Relaxed structures: Pnma TcP3(100) on 6H SiC(10-10)

3 cells of TcP3(100) on 1 of SiC(10-10), with [010] along [1-210]; the film is strained by −1.0% and −2.0% in the plane and +1.0% along its normal. The learned potential PET-MAD placed the film on the substrate, for up to three pairs of terminations. DFT then relaxed up to 6 Å on each side of the interface, with the rest of the substrate held and the rest of the film rigid, and the same atoms of each slab alone.

The interface (42 C, 54 P, 42 Si and 18 Tc atoms), relaxed in r2SCAN+rVV10:
156
Lattice="3.0743 0 0 0 15.0858 0 0 0 53.76" pbc="T T F"
Si 1.538 5.045 6.541
C 1.537 11.921 6.564
C 1.533 6.829 6.68
Si 1.532 10.199 6.809
Si 3.07 7.479 7.363
C 3.07 9.378 7.396
C 0.001 1.846 7.575
Si 3.073 0.132 7.701
Si 1.537 2.516 8.275
C 1.538 4.379 8.344
Si 1.536 12.536 8.272
C 1.537 14.413 8.303
Si 0.001 5.031 9.208
C 3.073 6.912 9.22
Si 3.073 10.065 9.236
C 3.074 11.944 9.213
Si 1.537 0.032 10.133
C 1.537 1.903 10.122
Si 1.535 7.527 10.09
C 1.536 9.428 10.093
Si 3.074 2.523 10.986
C 0.001 4.409 10.992
Si 3.074 12.567 10.984
C 3.074 14.45 10.982
Si 1.537 5.031 11.876
C 1.537 6.916 11.876
Si 1.537 10.062 11.876
C 1.537 11.948 11.876
Si 0 0.004 12.763
C 0 1.895 12.763
Si 0 7.547 12.763
C 0 9.438 12.763
Si 1.537 2.519 13.65
C 1.537 4.405 13.65
Si 1.537 12.574 13.65
C 1.537 14.459 13.65
Si 0 5.031 14.538
C 0 6.916 14.538
Si 0 10.062 14.538
C 0 11.948 14.538
Si 1.537 0.004 15.425
C 1.537 1.895 15.425
Si 1.537 7.547 15.425
C 1.537 9.438 15.425
Si 0 2.519 16.313
C 0 4.405 16.313
Si 0 12.574 16.313
C 0 14.459 16.313
Si 1.537 5.031 17.2
C 1.537 6.916 17.2
Si 1.537 10.062 17.2
C 1.537 11.948 17.2
Si 0 0.004 18.088
C 0 1.895 18.088
Si 0 7.547 18.088
C 0 9.438 18.088
Si 1.537 2.519 18.975
C 1.537 4.405 18.975
Si 1.537 12.574 18.975
C 1.537 14.459 18.975
Si 0 5.05 19.841
C 0 6.936 19.886
Si 0 10.052 19.906
C 0 11.937 19.885
C 1.537 1.886 20.733
Si 1.537 15.08 20.718
Si 1.537 7.545 20.818
C 1.537 9.441 20.848
Si 0 2.551 21.577
C 0 4.42 21.589
C 0 14.431 21.581
Si 0 12.546 21.672
Si 1.537 5.053 22.484
C 1.537 6.918 22.598
C 1.537 11.94 22.605
Si 1.537 10.055 22.655
Si 0 0.026 23.285
C 0 1.879 23.326
Si 0 7.438 23.618
C 0 9.401 23.594
C 1.537 4.337 24.149
Si 1.537 2.551 24.189
C 1.537 14.516 24.163
Si 1.537 12.614 24.389
P 0 9.887 25.372
P 1.537 5.246 25.555
P 1.537 0.202 25.766
Tc 0 6.897 26.115
Tc 0 12.024 26.244
Tc 0 1.877 26.388
P 1.537 8.672 26.487
P 1.537 3.581 26.946
P 1.537 13.537 26.986
P 0 6.047 28.369
P 0 11.014 28.389
P 0 0.945 28.48
P 1.537 9.502 28.686
P 1.537 4.549 28.869
P 1.537 14.534 28.901
P 0 6.873 30.434
P 0 11.889 30.43
P 0 1.851 30.466
Tc 1.537 3.504 30.954
Tc 1.537 8.532 30.954
Tc 1.537 13.561 30.954
P 0.001 0.147 31.833
P 0.001 5.176 31.833
P 0.001 10.205 31.833
P 1.537 2.662 33.16
P 1.537 7.69 33.16
P 1.537 12.719 33.16
Tc 3.073 0.989 34.036
Tc 3.073 6.018 34.036
Tc 3.073 11.047 34.036
P 1.535 4.354 34.549
P 1.535 9.382 34.549
P 1.535 14.411 34.549
P 0 1.955 36.175
P 0 6.984 36.175
P 0 12.012 36.175
P 1.537 3.456 36.565
P 1.537 8.485 36.565
P 1.537 13.513 36.565
P 3.074 1.057 38.189
P 3.074 6.086 38.189
P 3.074 11.114 38.189
Tc 1.535 4.422 38.704
Tc 1.535 9.451 38.704
Tc 1.535 14.479 38.704
P 3.071 2.748 39.578
P 3.071 7.777 39.578
P 3.071 12.805 39.578
P 1.536 0.234 40.912
P 1.536 5.262 40.912
P 1.536 10.291 40.912
Tc 3.074 1.907 41.785
Tc 3.074 6.936 41.785
Tc 3.074 11.964 41.785
P 1.538 3.571 42.302
P 1.538 8.599 42.302
P 1.538 13.628 42.302
P 3.073 0.963 43.922
P 3.073 5.991 43.922
P 3.073 11.02 43.922
P 1.537 4.489 44.306
P 1.537 9.517 44.306
P 1.537 14.546 44.306
P 3.066 1.823 45.975
P 3.066 6.851 45.975
P 3.066 11.88 45.975
Tc 1.531 3.559 46.304
Tc 1.531 8.587 46.304
Tc 1.531 13.616 46.304
P 3.061 0.082 47.259
P 3.061 5.111 47.259
P 3.061 10.139 47.259

The strained slab of Pnma TcP3(100) alone (54 P and 18 Tc atoms), relaxed in r2SCAN+rVV10:
72
Lattice="3.0743 0 0 0 15.0858 0 0 0 35.84" pbc="T T F"
P 1.537 0.295 6.961
P 1.537 5.323 6.961
P 1.537 10.352 6.962
Tc 0 1.887 7.977
Tc 0 6.915 7.978
Tc 0 11.944 7.977
P 1.537 3.614 8.34
P 1.537 8.643 8.341
P 1.537 13.672 8.341
P 0 0.958 9.983
P 0 5.987 9.983
P 0 11.016 9.983
P 1.537 4.475 10.373
P 1.537 9.504 10.373
P 1.537 14.532 10.373
P 0 1.853 12.003
P 0 6.882 12.003
P 0 11.911 12.003
Tc 1.537 3.514 12.501
Tc 1.537 8.543 12.501
Tc 1.537 13.571 12.501
P 0.001 0.158 13.38
P 0.001 5.186 13.38
P 0.001 10.215 13.38
P 1.537 2.672 14.707
P 1.537 7.701 14.707
P 1.537 12.729 14.707
Tc 3.073 1 15.582
Tc 3.073 6.029 15.582
Tc 3.073 11.057 15.582
P 1.535 4.364 16.095
P 1.535 9.393 16.095
P 1.535 14.421 16.095
P 0 1.966 17.722
P 0 6.994 17.722
P 0 12.023 17.722
P 1.537 3.467 18.111
P 1.537 8.495 18.111
P 1.537 13.524 18.111
P 3.074 1.068 19.735
P 3.074 6.096 19.735
P 3.074 11.125 19.735
Tc 1.536 4.433 20.251
Tc 1.536 9.461 20.251
Tc 1.536 14.49 20.251
P 3.071 2.759 21.124
P 3.071 7.787 21.124
P 3.071 12.816 21.124
P 1.536 0.244 22.459
P 1.536 5.273 22.459
P 1.536 10.301 22.459
Tc 3.074 1.918 23.332
Tc 3.074 6.946 23.332
Tc 3.074 11.975 23.332
P 1.538 3.581 23.849
P 1.538 8.61 23.849
P 1.538 13.639 23.849
P 3.073 0.973 25.468
P 3.073 6.002 25.468
P 3.073 11.03 25.468
P 1.537 4.499 25.853
P 1.537 9.528 25.853
P 1.537 14.556 25.853
P 3.066 1.833 27.521
P 3.066 6.862 27.521
P 3.066 11.89 27.521
Tc 1.532 3.569 27.85
Tc 1.532 8.598 27.85
Tc 1.532 13.626 27.85
P 3.061 0.092 28.805
P 3.061 5.121 28.805
P 3.061 10.15 28.805

The interface (42 C, 54 P, 42 Si and 18 Tc atoms), relaxed in r2SCAN+rVV10:
156
Lattice="3.0743 0 0 0 15.0858 0 0 0 56" pbc="T T F"
C 1.539 1.813 7.484
Si 1.536 0.103 7.555
Si 0 2.552 8.126
C 0.001 14.342 8.137
Si 3.072 12.49 8.235
C 3.072 4.348 8.36
Si 1.535 5.103 8.973
C 1.536 11.892 9.106
C 1.534 6.904 9.227
Si 1.535 10.034 9.247
Si 3.071 7.5 9.945
Si 0.001 0.03 10.019
C 0.001 1.878 10.008
C 3.072 9.418 10.018
Si 1.538 2.534 10.864
C 1.538 4.403 10.888
Si 1.536 12.566 10.905
C 1.538 14.433 10.86
Si 0 5.029 11.748
C 3.074 6.921 11.793
Si 3.073 10.047 11.812
C 3.074 11.932 11.766
Si 1.537 0.019 12.663
C 1.537 1.891 12.659
Si 1.536 7.52 12.653
C 1.536 9.431 12.661
Si 0 2.519 13.545
C 0 4.405 13.545
Si 0 12.574 13.545
C 0 14.459 13.545
Si 1.537 5.031 14.433
C 1.537 6.916 14.433
Si 1.537 10.062 14.433
C 1.537 11.948 14.433
Si 0 0.004 15.32
C 0 1.895 15.32
Si 0 7.547 15.32
C 0 9.438 15.32
Si 1.537 2.519 16.208
C 1.537 4.405 16.208
Si 1.537 12.574 16.208
C 1.537 14.459 16.208
Si 0 5.031 17.095
C 0 6.916 17.095
Si 0 10.062 17.095
C 0 11.948 17.095
Si 1.537 0.004 17.983
C 1.537 1.895 17.983
Si 1.537 7.547 17.983
C 1.537 9.438 17.983
Si 0 2.519 18.87
C 0 4.405 18.87
Si 0 12.574 18.87
C 0 14.459 18.87
Si 1.537 5.031 19.758
C 1.537 6.916 19.758
Si 1.537 10.062 19.758
C 1.537 11.948 19.758
Si 3.068 7.546 20.595
C 0.007 9.437 20.593
Si 0.031 0.002 20.694
C 3.043 1.884 20.678
C 1.482 4.369 21.525
Si 1.491 2.482 21.599
Si 1.591 12.569 21.59
C 1.59 14.455 21.627
C 3.033 6.878 22.312
Si 0.044 10.075 22.34
Si 3.008 4.997 22.376
C 0.065 11.954 22.487
Si 1.496 7.536 23.138
C 1.584 9.412 23.142
C 1.422 1.856 23.423
Si 1.638 15.073 23.451
C 2.936 4.348 24.164
Si 2.906 2.47 24.412
Si 0.142 12.492 24.382
C 0.171 14.4 24.429
C 1.427 6.897 24.839
Si 1.384 5.066 24.905
Si 1.667 10.037 24.87
C 1.693 11.847 25.193
C 0.132 9.319 25.657
Si 2.954 7.462 25.757
P 0.422 0.024 26.148
Tc 2.266 1.768 26.826
P 0.909 5.126 27.096
P 0.371 10.04 27.226
Tc 1.96 11.739 27.685
P 0.44 13.491 27.832
P 0.651 3.181 27.927
Tc 2.433 6.647 28.017
P 0.809 8.318 28.456
P 2.103 0.765 29.738
P 2.205 5.497 29.946
P 2.142 10.833 29.866
P 0.554 14.315 29.986
P 0.655 3.98 30.204
P 0.638 9.309 30.34
P 2.138 1.493 31.861
P 2.156 6.494 31.892
P 2.154 11.575 31.907
Tc 0.613 3.152 32.381
Tc 0.613 8.181 32.381
Tc 0.613 13.21 32.381
P 2.152 4.825 33.259
P 2.152 9.853 33.259
P 2.152 14.882 33.259
P 0.613 2.31 34.587
P 0.613 7.339 34.587
P 0.613 12.367 34.587
Tc 2.149 0.638 35.462
Tc 2.149 5.667 35.462
Tc 2.149 10.695 35.462
P 0.611 4.002 35.975
P 0.611 9.031 35.975
P 0.611 14.059 35.975
P 2.151 1.604 37.601
P 2.151 6.632 37.601
P 2.151 11.661 37.601
P 0.613 3.105 37.991
P 0.613 8.133 37.991
P 0.613 13.162 37.991
P 2.15 0.706 39.615
P 2.15 5.735 39.615
P 2.15 10.763 39.615
Tc 0.612 4.071 40.13
Tc 0.612 9.099 40.13
Tc 0.612 14.128 40.13
P 2.147 2.397 41.004
P 2.147 7.426 41.004
P 2.147 12.454 41.004
P 0.612 4.911 42.338
P 0.612 9.939 42.338
P 0.612 14.968 42.338
Tc 2.15 1.556 43.211
Tc 2.15 6.585 43.211
Tc 2.15 11.613 43.211
P 0.614 3.22 43.729
P 0.614 8.248 43.729
P 0.614 13.277 43.729
P 2.149 0.611 45.348
P 2.149 5.64 45.348
P 2.149 10.669 45.348
P 0.613 4.138 45.732
P 0.613 9.166 45.732
P 0.613 14.195 45.732
P 2.142 1.472 47.401
P 2.142 6.5 47.401
P 2.142 11.529 47.401
Tc 0.607 3.207 47.73
Tc 0.607 8.236 47.73
Tc 0.607 13.264 47.73
P 2.137 4.759 48.685
P 2.137 9.788 48.685
P 2.137 14.816 48.685
